Relaxed surfaces of SrNi7Al8 (P4/mmm)

Miller indices refer to the conventional cell with roughly a = 4.1 Å, c = 13.4 Å. A slab's termination, or an adsorbate's site, needn't be the most stable one. Unless it was free, the lattice is the bulk crystal's, which may come from another functional.

A (001) slab (16 Al, 14 Ni and 2 Sr atoms), relaxed in r2SCAN:
32
Lattice="5.691 0 0 0 5.691 0 0 0 29.3814" pbc="T T F"
Sr 0 0 7.697
Ni 2.845 0 9.129
Ni 0 2.845 9.129
Al 1.442 1.442 10.371
Al 4.249 1.442 10.371
Al 1.442 4.249 10.371
Al 4.249 4.249 10.371
Ni 2.845 0 11.801
Ni 0 2.845 11.801
Ni 0 0 11.927
Ni 2.845 2.845 11.952
Al 1.42 1.42 13.32
Al 4.271 1.42 13.32
Al 1.42 4.271 13.32
Al 4.271 4.271 13.32
Ni 0 0 14.691
Ni 2.845 2.845 14.69
Al 1.425 1.425 16.062
Al 4.266 1.425 16.062
Al 1.425 4.266 16.062
Al 4.266 4.266 16.062
Ni 0 0 17.43
Ni 2.845 2.845 17.455
Ni 2.845 0 17.58
Ni 0 2.845 17.58
Al 1.403 1.403 19.011
Al 4.288 1.403 19.011
Al 1.403 4.288 19.011
Al 4.288 4.288 19.011
Ni 2.845 0 20.252
Ni 0 2.845 20.252
Sr 2.845 2.845 21.684

A (001) slab (8 Al, 7 Ni and 1 Sr atoms), relaxed in r2SCAN with the first 7 atoms held:
16
Lattice="4.0241 0 0 0 4.0241 0 0 0 28.0847" pbc="T T F"
Ni 2.012 2.012 11.793
Ni 0 0 11.921
Al 2.012 0 13.317
Al 0 2.012 13.317
Ni 0 0 14.691
Al 2.012 0 16.065
Al 0 2.012 16.065
Sr 0 0 7.648
Ni 2.012 2.012 9.057
Al 2.012 0 10.383
Al 0 2.012 10.383
Ni 0 0 17.419
Ni 2.012 2.012 17.593
Al 2.012 0 19.013
Al 0 2.012 19.013
Ni 2.012 2.012 20.246
